Relaxed point defects in FeAlRh2 (Fm-3m)

Each is one defect in a periodic cell, named by the atoms that it adds and removes. Nearby atoms may have rearranged, and its site needn't be the most stable one. Unless it was free, the lattice is the bulk crystal's, which may come from another functional.

One Fe vacancy (Al16Fe15Rh32, net moment 69.9 μB), relaxed in r2SCAN:
63
Lattice="-5.9736 5.9736 -5.9736 5.9736 5.9736 -5.9736 5.9736 -5.9736 -5.9736" pbc="T T T"
Rh 4.483 4.483 -13.438
Fe 2.975 2.975 -11.947
Al 5.974 2.987 -11.947
Al 2.987 5.974 -11.947
Rh 4.483 1.491 -10.456
Rh 7.464 1.491 -10.456
Rh 1.491 4.483 -10.456
Rh 4.483 4.483 -10.457
Rh 1.491 7.464 -10.456
Rh 1.504 1.504 -10.444
Al 0 0 -9.008
Fe 2.975 0 -8.972
Al 5.974 0 -8.96
Fe 8.972 0 -8.972
Fe 0 2.975 -8.972
Al 2.987 2.987 -8.96
Al 0 5.974 -8.96
Fe 0 8.972 -8.972
Fe 5.974 2.999 -8.948
Fe 2.999 5.974 -8.948
Rh 1.491 -1.491 -7.464
Rh 4.483 -1.49 -7.465
Rh 7.465 -1.49 -7.465
Rh -1.491 1.491 -7.464
Rh 1.491 1.491 -7.464
Rh 4.483 1.49 -7.465
Rh 7.465 1.49 -7.465
Rh -1.49 4.483 -7.465
Rh 1.49 4.483 -7.465
Rh 4.47 4.47 -7.477
Rh -1.49 7.465 -7.465
Rh 1.49 7.465 -7.465
Fe 2.999 -2.999 -5.974
Al 5.974 -3.034 -5.974
Fe 0 0 -5.974
Al 2.987 0 -5.974
Fe 5.974 0 -5.974
Fe -2.999 2.999 -5.974
Al 0 2.987 -5.974
Fe 2.999 2.999 -5.974
Al 5.974 3.034 -5.974
Al -3.034 5.974 -5.974
Fe 0 5.974 -5.974
Al 3.034 5.974 -5.974
Rh 4.47 -4.47 -4.47
Rh 1.491 -1.491 -4.483
Rh 4.483 -1.49 -4.483
Rh -1.491 1.491 -4.483
Rh 1.491 1.491 -4.483
Rh 4.483 1.49 -4.483
Rh -4.47 4.47 -4.47
Rh -1.49 4.483 -4.483
Rh 1.49 4.483 -4.483
Rh 4.47 4.47 -4.47
Al 2.987 -2.987 -2.987
Fe 2.975 0 -2.975
Al -2.987 2.987 -2.987
Fe 0 2.975 -2.975
Al 2.987 2.987 -2.987
Al 0 0 -2.94
Rh 1.504 -1.504 -1.504
Rh -1.504 1.504 -1.504
Rh 1.504 1.504 -1.504
